Relaxed surfaces of BaAu12 (I4/mmm)

Miller indices refer to the conventional cell with roughly a = 9.6 Å, c = 5.7 Å. A slab's termination, or an adsorbate's site, needn't be the most stable one. Unless it was free, the lattice is the bulk crystal's, which may come from another functional.

A (110) slab (48 Au and 4 Ba atoms), relaxed in RPBE with the first 30 atoms held:
52
Lattice="7.4368 0 0 2.9038 10.6909 0 0 0 29.4935" pbc="T T F"
Au 4.9 2.077 11.697
Au 7.707 3.268 11.697
Au 2.633 7.423 11.697
Au 5.441 8.613 11.697
Ba 0 0 13.222
Au 3.718 0 13.222
Au 2.585 2.673 13.222
Au 1.452 5.345 13.222
Ba 5.17 5.345 13.222
Au 7.755 8.018 13.222
Au 4.9 2.077 14.747
Au 7.707 3.268 14.747
Au 2.633 7.423 14.747
Au 5.441 8.613 14.747
Au 2.213 0.938 15.626
Au 2.957 4.407 15.626
Au 7.383 6.284 15.626
Au 8.127 9.753 15.626
Au 6.87 1.336 16.645
Au 5.737 4.009 16.645
Au 4.604 6.682 16.645
Au 3.47 9.355 16.645
Au 4.09 1.734 17.665
Au 1.08 3.611 17.665
Au 9.261 7.08 17.665
Au 6.25 8.957 17.665
Au 1.404 0.595 18.544
Au 3.766 4.75 18.544
Au 6.574 5.941 18.544
Au 8.937 10.096 18.544
Au 1.326 0.489 8.286
Au 9.015 10.202 8.286
Au 4.106 1.351 8.586
Au 6.235 9.34 8.586
Au 2.092 3.132 9.045
Au 8.249 7.558 9.045
Au 6.784 2.025 9.399
Au 7.511 4.908 9.374
Au 2.829 5.783 9.374
Au 3.556 8.666 9.399
Au 4.835 3.969 9.489
Au 5.505 6.721 9.489
Au 2.3 0.961 10.929
Au 8.041 9.73 10.929
Au 1.452 5.345 20.004
Au 3.718 0 20.121
Au 2.588 2.719 20.077
Ba 6.283 2.689 20.126
Ba 4.057 8.001 20.126
Au 7.753 7.972 20.077
Au 1.24 0.558 21.433
Au 9.1 10.133 21.433

A (110) slab with H added as an adsorbate (48 Au, 4 Ba and 1 H atoms), relaxed in RPBE with the first 40 atoms held:
53
Lattice="7.4368 0 0 2.9038 10.6909 0 0 0 29.4935" pbc="T T F"
Au 1.326 0.489 7.036
Au 9.015 10.202 7.036
Au 4.106 1.351 7.336
Au 6.235 9.34 7.336
Au 2.092 3.132 7.795
Au 8.249 7.558 7.795
Au 6.784 2.025 8.149
Au 7.511 4.908 8.124
Au 2.829 5.783 8.124
Au 3.556 8.666 8.149
Au 4.835 3.969 8.239
Au 5.505 6.721 8.239
Au 2.3 0.961 9.679
Au 8.041 9.73 9.679
Au 4.9 2.077 10.447
Au 7.707 3.268 10.447
Au 2.633 7.423 10.447
Au 5.441 8.613 10.447
Ba 0 0 11.972
Au 3.718 0 11.972
Au 2.585 2.673 11.972
Au 1.452 5.345 11.972
Ba 5.17 5.345 11.972
Au 7.755 8.018 11.972
Au 4.9 2.077 13.497
Au 7.707 3.268 13.497
Au 2.633 7.423 13.497
Au 5.441 8.613 13.497
Au 2.213 0.938 14.376
Au 2.957 4.407 14.376
Au 7.383 6.284 14.376
Au 8.127 9.753 14.376
Au 6.87 1.336 15.395
Au 5.737 4.009 15.395
Au 4.604 6.682 15.395
Au 3.47 9.355 15.395
Au 4.09 1.734 16.415
Au 1.08 3.611 16.415
Au 9.261 7.08 16.415
Au 6.25 8.957 16.415
Au 1.445 0.569 17.262
Au 8.895 10.121 17.26
Au 3.843 4.734 17.398
Au 6.501 5.957 17.396
Au 1.454 5.347 18.725
Au 2.557 2.707 18.82
Au 7.785 7.986 18.822
Au 3.719 0 18.891
Ba 6.299 2.709 18.856
Ba 4.043 7.982 18.855
Au 1.306 0.567 20.191
Au 9.042 10.127 20.187
H 7.437 0.006 21.283

A (110) slab with H added as an adsorbate (48 Au, 4 Ba and 1 H atoms), relaxed in RPBE with the first 40 atoms held:
53
Lattice="7.4368 0 0 2.9038 10.6909 0 0 0 29.4935" pbc="T T F"
Au 1.326 0.489 7.036
Au 9.015 10.202 7.036
Au 4.106 1.351 7.336
Au 6.235 9.34 7.336
Au 2.092 3.132 7.795
Au 8.249 7.558 7.795
Au 6.784 2.025 8.149
Au 7.511 4.908 8.124
Au 2.829 5.783 8.124
Au 3.556 8.666 8.149
Au 4.835 3.969 8.239
Au 5.505 6.721 8.239
Au 2.3 0.961 9.679
Au 8.041 9.73 9.679
Au 4.9 2.077 10.447
Au 7.707 3.268 10.447
Au 2.633 7.423 10.447
Au 5.441 8.613 10.447
Ba 0 0 11.972
Au 3.718 0 11.972
Au 2.585 2.673 11.972
Au 1.452 5.345 11.972
Ba 5.17 5.345 11.972
Au 7.755 8.018 11.972
Au 4.9 2.077 13.497
Au 7.707 3.268 13.497
Au 2.633 7.423 13.497
Au 5.441 8.613 13.497
Au 2.213 0.938 14.376
Au 2.957 4.407 14.376
Au 7.383 6.284 14.376
Au 8.127 9.753 14.376
Au 6.87 1.336 15.395
Au 5.737 4.009 15.395
Au 4.604 6.682 15.395
Au 3.47 9.355 15.395
Au 4.09 1.734 16.415
Au 1.08 3.611 16.415
Au 9.261 7.08 16.415
Au 6.25 8.957 16.415
Au 1.484 0.583 17.218
Au 8.865 10.116 17.219
Au 3.755 4.764 17.309
Au 6.539 5.955 17.309
Au 2.626 2.684 18.808
Au 7.741 8.006 18.786
Ba 6.322 2.712 18.888
Au 8.871 5.307 18.853
Ba 4.018 7.998 18.874
Au 6.626 10.688 18.895
Au 1.242 0.54 20.145
Au 9.107 10.147 20.149
H 8.523 5.379 20.438

A (110) slab with OH added as an adsorbate (48 Au, 4 Ba, 1 H and 1 O atoms), relaxed in RPBE with the first 40 atoms held:
54
Lattice="7.4368 0 0 2.9038 10.6909 0 0 0 29.4935" pbc="T T F"
Au 1.326 0.489 7.036
Au 9.015 10.202 7.036
Au 4.106 1.351 7.336
Au 6.235 9.34 7.336
Au 2.092 3.132 7.795
Au 8.249 7.558 7.795
Au 6.784 2.025 8.149
Au 7.511 4.908 8.124
Au 2.829 5.783 8.124
Au 3.556 8.666 8.149
Au 4.835 3.969 8.239
Au 5.505 6.721 8.239
Au 2.3 0.961 9.679
Au 8.041 9.73 9.679
Au 4.9 2.077 10.447
Au 7.707 3.268 10.447
Au 2.633 7.423 10.447
Au 5.441 8.613 10.447
Ba 0 0 11.972
Au 3.718 0 11.972
Au 2.585 2.673 11.972
Au 1.452 5.345 11.972
Ba 5.17 5.345 11.972
Au 7.755 8.018 11.972
Au 4.9 2.077 13.497
Au 7.707 3.268 13.497
Au 2.633 7.423 13.497
Au 5.441 8.613 13.497
Au 2.213 0.938 14.376
Au 2.957 4.407 14.376
Au 7.383 6.284 14.376
Au 8.127 9.753 14.376
Au 6.87 1.336 15.395
Au 5.737 4.009 15.395
Au 4.604 6.682 15.395
Au 3.47 9.355 15.395
Au 4.09 1.734 16.415
Au 1.08 3.611 16.415
Au 9.261 7.08 16.415
Au 6.25 8.957 16.415
Au 1.485 0.575 17.2
Au 8.855 10.111 17.198
Au 3.753 4.709 17.254
Au 6.57 5.98 17.269
Au 8.882 5.344 18.712
Au 2.523 2.71 18.796
Au 7.813 7.98 18.797
Au 3.721 0.003 18.874
Ba 6.032 3.277 19.437
Ba 4.328 7.415 19.449
Au 1.222 0.549 20.062
Au 9.124 10.14 20.057
O 5.09 5.306 20.705
H 4.633 5.114 21.54

A (110) slab with OH added as an adsorbate (48 Au, 4 Ba, 1 H and 1 O atoms), relaxed in RPBE with the first 40 atoms held:
54
Lattice="7.4368 0 0 2.9038 10.6909 0 0 0 29.4935" pbc="T T F"
Au 1.326 0.489 7.036
Au 9.015 10.202 7.036
Au 4.106 1.351 7.336
Au 6.235 9.34 7.336
Au 2.092 3.132 7.795
Au 8.249 7.558 7.795
Au 6.784 2.025 8.149
Au 7.511 4.908 8.124
Au 2.829 5.783 8.124
Au 3.556 8.666 8.149
Au 4.835 3.969 8.239
Au 5.505 6.721 8.239
Au 2.3 0.961 9.679
Au 8.041 9.73 9.679
Au 4.9 2.077 10.447
Au 7.707 3.268 10.447
Au 2.633 7.423 10.447
Au 5.441 8.613 10.447
Ba 0 0 11.972
Au 3.718 0 11.972
Au 2.585 2.673 11.972
Au 1.452 5.345 11.972
Ba 5.17 5.345 11.972
Au 7.755 8.018 11.972
Au 4.9 2.077 13.497
Au 7.707 3.268 13.497
Au 2.633 7.423 13.497
Au 5.441 8.613 13.497
Au 2.213 0.938 14.376
Au 2.957 4.407 14.376
Au 7.383 6.284 14.376
Au 8.127 9.753 14.376
Au 6.87 1.336 15.395
Au 5.737 4.009 15.395
Au 4.604 6.682 15.395
Au 3.47 9.355 15.395
Au 4.09 1.734 16.415
Au 1.08 3.611 16.415
Au 9.261 7.08 16.415
Au 6.25 8.957 16.415
Au 1.497 0.548 17.244
Au 8.921 10.081 17.242
Au 3.785 4.696 17.357
Au 6.442 5.905 17.409
Au 8.848 5.354 18.725
Au 7.721 7.951 18.762
Au 3.797 0.083 18.857
Au 2.482 2.742 18.851
Ba 6.295 2.683 18.867
Ba 4.053 7.926 19.063
Au 1.314 0.626 20.15
Au 9.002 10.105 20.155
O 3.492 9.079 21.213
H 3.423 9.25 22.165

A (110) slab (48 Au and 4 Ba atoms), relaxed in RPBE with the first 40 atoms held:
52
Lattice="7.4368 0 0 2.9038 10.6909 0 0 0 29.4935" pbc="T T F"
Au 1.326 0.489 7.036
Au 9.015 10.202 7.036
Au 4.106 1.351 7.336
Au 6.235 9.34 7.336
Au 2.092 3.132 7.795
Au 8.249 7.558 7.795
Au 6.784 2.025 8.149
Au 7.511 4.908 8.124
Au 2.829 5.783 8.124
Au 3.556 8.666 8.149
Au 4.835 3.969 8.239
Au 5.505 6.721 8.239
Au 2.3 0.961 9.679
Au 8.041 9.73 9.679
Au 4.9 2.077 10.447
Au 7.707 3.268 10.447
Au 2.633 7.423 10.447
Au 5.441 8.613 10.447
Ba 0 0 11.972
Au 3.718 0 11.972
Au 2.585 2.673 11.972
Au 1.452 5.345 11.972
Ba 5.17 5.345 11.972
Au 7.755 8.018 11.972
Au 4.9 2.077 13.497
Au 7.707 3.268 13.497
Au 2.633 7.423 13.497
Au 5.441 8.613 13.497
Au 2.213 0.938 14.376
Au 2.957 4.407 14.376
Au 7.383 6.284 14.376
Au 8.127 9.753 14.376
Au 6.87 1.336 15.395
Au 5.737 4.009 15.395
Au 4.604 6.682 15.395
Au 3.47 9.355 15.395
Au 4.09 1.734 16.415
Au 1.08 3.611 16.415
Au 9.261 7.08 16.415
Au 6.25 8.957 16.415
Au 1.481 0.607 17.214
Au 8.859 10.083 17.214
Au 3.843 4.757 17.4
Au 6.497 5.934 17.4
Au 1.452 5.345 18.728
Au 2.586 2.718 18.828
Au 7.756 7.972 18.828
Au 3.718 -0.001 18.881
Ba 6.305 2.673 18.878
Ba 4.036 8.017 18.878
Au 1.241 0.543 20.146
Au 9.099 10.147 20.148

A (101) slab (24 Au and 2 Ba atoms), relaxed in RPBE with the first 12 atoms held:
26
Lattice="7.4368 0 0 1.1332 7.3499 0 0 0 24.3782" pbc="T T F"
Au 2.537 2.176 10.118
Ba 0 0 11.499
Au 3.718 0 11.499
Au 5.224 2.58 11.499
Au 0.567 3.675 11.499
Au 3.346 4.769 11.499
Au 6.033 5.174 12.879
Au 2.213 1.898 13.247
Au 4.9 0.665 13.988
Au 6.87 2.703 13.988
Au 1.404 4.741 13.988
Au 3.718 6.378 13.988
Au 0.262 0.224 8.305
Au 6.693 5.741 8.645
Au 7.258 2.91 8.882
Au 3.982 6.729 8.882
Au 5.057 1.128 8.964
Au 4.601 3.946 8.958
Au 1.885 4.826 8.964
Au 0.271 0.232 15.181
Au 3.619 3.104 15.505
Ba 6.285 5.39 16.43
Au 2.969 0.524 16.476
Au 5.76 1.732 16.543
Au 0.97 2.854 16.476
Au 2.589 5.429 16.543

A (101) slab (24 Au and 2 Ba atoms), relaxed in RPBE with the first 18 atoms held:
26
Lattice="7.4368 0 0 1.1332 7.3499 0 0 0 24.3782" pbc="T T F"
Au 5.76 1.732 6.585
Au 2.589 5.429 6.585
Au 2.969 0.524 6.652
Au 0.97 2.854 6.652
Ba 6.285 5.39 6.698
Au 3.619 3.104 7.623
Au 0.271 0.232 7.948
Au 4.9 0.665 9.14
Au 6.87 2.703 9.14
Au 1.404 4.741 9.14
Au 3.718 6.378 9.14
Au 2.213 1.898 9.881
Au 6.033 5.174 10.249
Ba 0 0 11.629
Au 3.718 0 11.629
Au 5.224 2.58 11.629
Au 0.567 3.675 11.629
Au 3.346 4.769 11.629
Au 2.37 2.033 13.387
Au 5.016 1.082 14.147
Au 1.834 4.793 14.147
Au 7.176 2.895 14.241
Au 4.535 3.89 14.15
Au 3.955 6.651 14.241
Au 6.651 5.704 14.478
Au 0.231 0.198 14.8

A (101) slab with H added as an adsorbate (24 Au, 2 Ba and 1 H atoms), relaxed in RPBE with the first 14 atoms held:
27
Lattice="7.4368 0 0 1.1332 7.3499 0 0 0 24.3782" pbc="T T F"
Au 0.262 0.224 7.055
Au 6.693 5.741 7.395
Au 7.258 2.91 7.632
Au 3.982 6.729 7.632
Au 5.057 1.128 7.714
Au 4.601 3.946 7.708
Au 1.885 4.826 7.714
Au 2.537 2.176 8.868
Ba 0 0 10.249
Au 3.718 0 10.249
Au 5.224 2.58 10.249
Au 0.567 3.675 10.249
Au 3.346 4.769 10.249
Au 6.033 5.174 11.629
Au 2.539 2.172 11.829
Au 6.857 2.581 12.61
Au 3.626 6.3 12.651
Au 1.339 4.643 12.771
Au 4.782 0.684 12.916
Au 0.029 0.009 13.715
Au 3.445 2.901 14.461
Ba 6.108 5.33 15.133
Au 2.581 0.394 15.157
Au 5.915 1.873 15.24
Au 2.487 5.323 15.332
Au 1.03 3.018 15.864
H 6.929 2.502 16.591

A (101) slab with H added as an adsorbate (24 Au, 2 Ba and 1 H atoms), relaxed in RPBE with the first 14 atoms held:
27
Lattice="7.4368 0 0 1.1332 7.3499 0 0 0 24.3782" pbc="T T F"
Au 0.262 0.224 7.055
Au 6.693 5.741 7.395
Au 7.258 2.91 7.632
Au 3.982 6.729 7.632
Au 5.057 1.128 7.714
Au 4.601 3.946 7.708
Au 1.885 4.826 7.714
Au 2.537 2.176 8.868
Ba 0 0 10.249
Au 3.718 0 10.249
Au 5.224 2.58 10.249
Au 0.567 3.675 10.249
Au 3.346 4.769 10.249
Au 6.033 5.174 11.629
Au 2.71 2.305 11.836
Au 3.634 6.309 12.588
Au 1.232 4.841 12.701
Au 6.654 2.671 12.792
Au 4.941 0.403 12.863
Au 0.198 0.101 13.85
Au 4.195 2.641 14.376
Au 1.449 2.643 14.574
Au 2.918 5.02 15.061
Au 2.85 0.209 15.151
Ba 6.46 5.219 15.334
Au 6.503 1.826 15.808
H 5.965 2.061 17.308

A (101) slab with H added as an adsorbate (24 Au, 2 Ba and 1 H atoms), relaxed in RPBE with the first 18 atoms held:
27
Lattice="7.4368 0 0 1.1332 7.3499 0 0 0 24.3782" pbc="T T F"
Au 5.76 1.732 6.585
Au 2.589 5.429 6.585
Au 2.969 0.524 6.652
Au 0.97 2.854 6.652
Ba 6.285 5.39 6.698
Au 3.619 3.104 7.623
Au 0.271 0.232 7.948
Au 4.9 0.665 9.14
Au 6.87 2.703 9.14
Au 1.404 4.741 9.14
Au 3.718 6.378 9.14
Au 2.213 1.898 9.881
Au 6.033 5.174 10.249
Ba 0 0 11.629
Au 3.718 0 11.629
Au 5.224 2.58 11.629
Au 0.567 3.675 11.629
Au 3.346 4.769 11.629
Au 2.496 2.116 13.184
Au 5.059 1.076 14.137
Au 4.595 3.894 14.146
Au 7.242 2.833 14.222
Au 1.865 4.72 14.207
Au 3.968 6.733 14.253
Au 6.658 5.676 14.427
Au 0.166 0.194 14.928
H 2.509 6.181 15.289

A (101) slab with OH added as an adsorbate (24 Au, 2 Ba, 1 H and 1 O atoms), relaxed in RPBE with the first 14 atoms held:
28
Lattice="7.4368 0 0 1.1332 7.3499 0 0 0 24.3782" pbc="T T F"
Au 0.262 0.224 7.055
Au 6.693 5.741 7.395
Au 7.258 2.91 7.632
Au 3.982 6.729 7.632
Au 5.057 1.128 7.714
Au 4.601 3.946 7.708
Au 1.885 4.826 7.714
Au 2.537 2.176 8.868
Ba 0 0 10.249
Au 3.718 0 10.249
Au 5.224 2.58 10.249
Au 0.567 3.675 10.249
Au 3.346 4.769 10.249
Au 6.033 5.174 11.629
Au 2.654 2.293 11.847
Au 3.65 6.274 12.583
Au 1.235 4.779 12.714
Au 4.91 0.465 12.839
Au 6.612 2.72 12.855
Au 0.219 0.084 13.682
Au 4.073 2.744 14.373
Au 1.319 2.768 14.801
Au 2.779 0.315 15.055
Au 2.872 5.123 15.109
Au 6.308 1.645 15.562
Ba 6.497 5.457 15.596
O 7.232 7.315 17.082
H 6.771 0.143 17.758

A (101) slab with OH added as an adsorbate (24 Au, 2 Ba, 1 H and 1 O atoms), relaxed in RPBE with the first 14 atoms held:
28
Lattice="7.4368 0 0 1.1332 7.3499 0 0 0 24.3782" pbc="T T F"
Au 0.262 0.224 7.055
Au 6.693 5.741 7.395
Au 7.258 2.91 7.632
Au 3.982 6.729 7.632
Au 5.057 1.128 7.714
Au 4.601 3.946 7.708
Au 1.885 4.826 7.714
Au 2.537 2.176 8.868
Ba 0 0 10.249
Au 3.718 0 10.249
Au 5.224 2.58 10.249
Au 0.567 3.675 10.249
Au 3.346 4.769 10.249
Au 6.033 5.174 11.629
Au 2.664 2.267 11.828
Au 3.598 6.346 12.566
Au 6.69 2.647 12.746
Au 1.211 4.829 12.73
Au 4.978 0.364 12.859
Au 0.2 0.023 13.992
Au 4.238 2.621 14.31
Au 1.507 2.616 14.567
Au 2.974 4.999 15.02
Au 2.914 0.189 15.143
Ba 6.516 5.2 15.641
Au 6.549 1.797 15.717
O 6.136 3.342 17.279
H 5.332 3.068 17.748

A (101) slab (24 Au and 2 Ba atoms), relaxed in RPBE with the first 14 atoms held:
26
Lattice="7.4368 0 0 1.1332 7.3499 0 0 0 24.3782" pbc="T T F"
Au 0.262 0.224 7.055
Au 6.693 5.741 7.395
Au 7.258 2.91 7.632
Au 3.982 6.729 7.632
Au 5.057 1.128 7.714
Au 4.601 3.946 7.708
Au 1.885 4.826 7.714
Au 2.537 2.176 8.868
Ba 0 0 10.249
Au 3.718 0 10.249
Au 5.224 2.58 10.249
Au 0.567 3.675 10.249
Au 3.346 4.769 10.249
Au 6.033 5.174 11.629
Au 2.608 2.236 11.788
Au 6.792 2.61 12.653
Au 3.618 6.31 12.656
Au 4.852 0.572 12.779
Au 1.306 4.708 12.774
Au 0.172 0.142 13.887
Au 3.487 2.979 14.365
Au 2.872 0.39 15.203
Au 0.842 2.757 15.196
Ba 6.186 5.29 15.169
Au 5.69 1.67 15.297
Au 2.516 5.354 15.294
